Relaxed surfaces of Ni2FeCo2 (Cmmm)

Miller indices refer to the conventional cell with roughly a = 17.6 Å, b = 3.5 Å, c = 3.5 Å. A slab's termination, or an adsorbate's site, needn't be the most stable one. Unless it was free, the lattice is the bulk crystal's, which may come from another functional.

A (511) slab (16 Co, 8 Fe and 16 Ni atoms, net moment 60.6 μB), relaxed in RPBE:
40
Lattice="5.0665 0 0 1.2631 10.9148 0 0 0 20.3676" pbc="T T F"
Ni 1.267 2.092 7.129
Fe 3.804 2.079 7.129
Ni 2.546 4.284 7.118
Ni 5.059 4.285 7.12
Fe 1.27 6.47 7.134
Ni 3.804 6.465 7.101
Co 5.051 8.666 7.145
Co 1.277 10.799 7.131
Co 3.795 10.802 7.14
Co 2.546 8.66 7.174
Fe 1.27 0.628 9.108
Ni 1.269 5.006 9.148
Fe 3.801 5.025 9.119
Co 5.073 7.225 9.148
Co 1.268 9.359 9.129
Co 3.81 9.356 9.131
Ni 3.807 0.646 9.16
Ni 2.538 2.822 9.151
Ni 5.071 2.822 9.154
Co 2.535 7.215 9.154
Ni 2.539 1.369 11.214
Ni 5.072 1.369 11.216
Ni 3.803 3.545 11.207
Co 2.538 5.746 11.238
Co 5.063 5.749 11.237
Co 1.272 7.89 11.213
Co 3.8 7.881 11.219
Ni 2.537 10.099 11.219
Fe 5.072 10.081 11.249
Fe 1.273 3.563 11.259
Ni 1.276 2.099 13.238
Fe 3.805 2.112 13.239
Co 2.53 4.306 13.237
Co 5.077 4.303 13.227
Co 1.26 6.445 13.194
Co 3.822 6.44 13.223
Fe 2.536 8.636 13.234
Ni 1.261 10.821 13.25
Ni 3.813 10.82 13.248
Ni 5.069 8.641 13.267

A (511) slab with C added as an adsorbate (1 C, 16 Co, 8 Fe and 16 Ni atoms, net moment 59 μB), relaxed in RPBE with the first 20 atoms held:
41
Lattice="5.0665 0 0 1.2631 10.9148 0 0 0 20.3676" pbc="T T F"
Ni 1.267 2.092 5.879
Fe 3.804 2.079 5.879
Ni 2.546 4.284 5.868
Ni 5.059 4.285 5.87
Fe 1.27 6.47 5.884
Ni 3.804 6.465 5.851
Co 2.546 8.66 5.924
Co 5.051 8.666 5.895
Co 1.277 10.799 5.881
Co 3.795 10.802 5.89
Fe 1.27 0.628 7.858
Ni 3.807 0.646 7.91
Ni 2.538 2.822 7.901
Ni 5.071 2.822 7.904
Ni 1.269 5.006 7.898
Fe 3.801 5.025 7.869
Co 2.535 7.215 7.904
Co 5.073 7.225 7.898
Co 1.268 9.359 7.879
Co 3.81 9.356 7.881
Ni 2.537 1.37 9.966
Ni 5.075 1.37 9.967
Fe 1.276 3.558 10.004
Ni 3.805 3.55 9.956
Co 2.531 5.75 9.984
Co 5.063 5.753 9.986
Co 1.27 7.89 9.957
Co 3.797 7.878 9.97
Ni 2.535 10.091 9.964
Fe 5.07 10.085 9.999
Co 1.258 6.47 11.935
Fe 3.808 2.003 12.02
Ni 1.275 2.063 11.984
Co 2.488 4.326 12.023
Co 5.135 4.323 12.017
Co 3.814 6.467 11.961
Fe 2.535 8.623 11.99
Ni 5.07 8.637 12.009
Ni 1.266 10.796 11.997
Ni 3.808 10.794 11.996
C 3.813 3.554 12.946

A (511) slab with C added as an adsorbate (1 C, 16 Co, 8 Fe and 16 Ni atoms, net moment 59.3 μB), relaxed in RPBE with the first 20 atoms held:
41
Lattice="5.0665 0 0 1.2631 10.9148 0 0 0 20.3676" pbc="T T F"
Ni 1.267 2.092 5.879
Fe 3.804 2.079 5.879
Ni 2.546 4.284 5.868
Ni 5.059 4.285 5.87
Fe 1.27 6.47 5.884
Ni 3.804 6.465 5.851
Co 2.546 8.66 5.924
Co 5.051 8.666 5.895
Co 1.277 10.799 5.881
Co 3.795 10.802 5.89
Fe 1.27 0.628 7.858
Ni 3.807 0.646 7.91
Ni 2.538 2.822 7.901
Ni 5.071 2.822 7.904
Ni 1.269 5.006 7.898
Fe 3.801 5.025 7.869
Co 2.535 7.215 7.904
Co 5.073 7.225 7.898
Co 1.268 9.359 7.879
Co 3.81 9.356 7.881
Ni 2.611 1.378 9.976
Ni 5.117 1.37 9.96
Fe 1.213 3.573 9.995
Ni 3.743 3.564 9.972
Co 2.506 5.733 10.009
Co 5.035 5.781 9.958
Co 1.284 7.895 9.959
Co 3.796 7.894 9.959
Ni 2.58 10.114 9.978
Fe 5.114 10.063 9.97
Co 1.188 6.466 11.931
Fe 1.497 1.771 12.044
Co 4.752 4.52 11.979
Co 3.658 6.53 11.981
Ni 5.078 8.59 12.012
Fe 2.532 8.67 11.996
Ni 3.961 10.724 12.017
Ni 1.302 10.76 12.001
Ni 4.047 2.166 12.098
Co 2.286 4.18 12.052
C 0.645 3.212 12.66

A (511) slab with O added as an adsorbate (16 Co, 8 Fe, 16 Ni and 1 O atoms, net moment 61.2 μB), relaxed in RPBE with the first 20 atoms held:
41
Lattice="5.0665 0 0 1.2631 10.9148 0 0 0 20.3676" pbc="T T F"
Ni 1.267 2.092 5.879
Fe 3.804 2.079 5.879
Ni 2.546 4.284 5.868
Ni 5.059 4.285 5.87
Fe 1.27 6.47 5.884
Ni 3.804 6.465 5.851
Co 2.546 8.66 5.924
Co 5.051 8.666 5.895
Co 1.277 10.799 5.881
Co 3.795 10.802 5.89
Fe 1.27 0.628 7.858
Ni 3.807 0.646 7.91
Ni 2.538 2.822 7.901
Ni 5.071 2.822 7.904
Ni 1.269 5.006 7.898
Fe 3.801 5.025 7.869
Co 2.535 7.215 7.904
Co 5.073 7.225 7.898
Co 1.268 9.359 7.879
Co 3.81 9.356 7.881
Ni 3.804 3.545 9.941
Ni 2.538 1.372 9.956
Ni 5.072 1.369 9.956
Fe 1.267 3.555 9.989
Co 2.542 5.743 10.01
Co 5.066 5.747 9.996
Co 1.279 7.875 9.978
Co 3.798 7.872 9.977
Ni 2.537 10.094 9.97
Fe 5.071 10.085 9.979
Ni 1.266 2.094 11.98
Fe 3.808 2.108 11.982
Co 2.537 4.257 11.958
Co 5.08 4.289 11.957
Co 1.231 6.411 12.032
Ni 5.073 8.702 11.97
Ni 1.259 10.849 11.981
Ni 3.811 10.85 11.979
Co 3.839 6.411 12.051
Fe 2.539 8.716 12.068
O 2.53 7.208 13.167

A (511) slab with O added as an adsorbate (16 Co, 8 Fe, 16 Ni and 1 O atoms, net moment 61.1 μB), relaxed in RPBE with the first 20 atoms held:
41
Lattice="5.0665 0 0 1.2631 10.9148 0 0 0 20.3676" pbc="T T F"
Ni 1.267 2.092 5.879
Fe 3.804 2.079 5.879
Ni 2.546 4.284 5.868
Ni 5.059 4.285 5.87
Fe 1.27 6.47 5.884
Ni 3.804 6.465 5.851
Co 2.546 8.66 5.924
Co 5.051 8.666 5.895
Co 1.277 10.799 5.881
Co 3.795 10.802 5.89
Fe 1.27 0.628 7.858
Ni 3.807 0.646 7.91
Ni 2.538 2.822 7.901
Ni 5.071 2.822 7.904
Ni 1.269 5.006 7.898
Fe 3.801 5.025 7.869
Co 2.535 7.215 7.904
Co 5.073 7.225 7.898
Co 1.268 9.359 7.879
Co 3.81 9.356 7.881
Ni 2.547 1.367 9.96
Ni 5.065 1.368 9.962
Ni 3.804 3.544 9.966
Fe 1.274 3.574 10.027
Co 2.532 5.742 9.986
Co 5.062 5.744 9.986
Co 1.272 7.89 9.956
Co 3.797 7.882 9.963
Ni 2.536 10.097 9.963
Fe 5.07 10.083 9.988
Ni 1.276 2.042 11.949
Co 1.256 6.459 11.922
Co 3.811 6.497 11.95
Co 5.12 4.329 12.047
Fe 2.53 8.64 11.99
Ni 5.073 8.643 12.007
Ni 1.258 10.803 11.986
Ni 3.817 10.798 11.985
Fe 3.808 2.047 12.064
Co 2.499 4.332 12.05
O 3.81 3.551 13.169

A (511) slab with O added as an adsorbate (16 Co, 8 Fe, 16 Ni and 1 O atoms, net moment 61 μB), relaxed in RPBE with the first 20 atoms held:
41
Lattice="5.0665 0 0 1.2631 10.9148 0 0 0 20.3676" pbc="T T F"
Ni 1.267 2.092 5.879
Fe 3.804 2.079 5.879
Ni 2.546 4.284 5.868
Ni 5.059 4.285 5.87
Fe 1.27 6.47 5.884
Ni 3.804 6.465 5.851
Co 2.546 8.66 5.924
Co 5.051 8.666 5.895
Co 1.277 10.799 5.881
Co 3.795 10.802 5.89
Fe 1.27 0.628 7.858
Ni 3.807 0.646 7.91
Ni 2.538 2.822 7.901
Ni 5.071 2.822 7.904
Ni 1.269 5.006 7.898
Fe 3.801 5.025 7.869
Co 2.535 7.215 7.904
Co 5.073 7.225 7.898
Co 1.268 9.359 7.879
Co 3.81 9.356 7.881
Ni 2.547 1.367 9.971
Ni 5.088 1.376 9.985
Ni 3.791 3.541 9.972
Fe 1.275 3.564 10.006
Co 2.534 5.74 9.989
Co 5.063 5.755 9.963
Co 1.275 7.888 9.956
Co 3.8 7.88 9.962
Ni 2.541 10.099 9.961
Fe 5.079 10.081 9.986
Co 5.072 4.347 11.931
Co 1.26 6.452 11.931
Co 3.812 6.447 11.953
Fe 2.538 8.62 11.985
Ni 5.076 8.63 12.004
Ni 1.27 10.797 11.981
Ni 3.818 10.77 11.975
Ni 1.237 2.075 12.068
Fe 3.837 2.073 12.071
Co 2.514 4.32 12.082
O 2.567 2.81 13.209
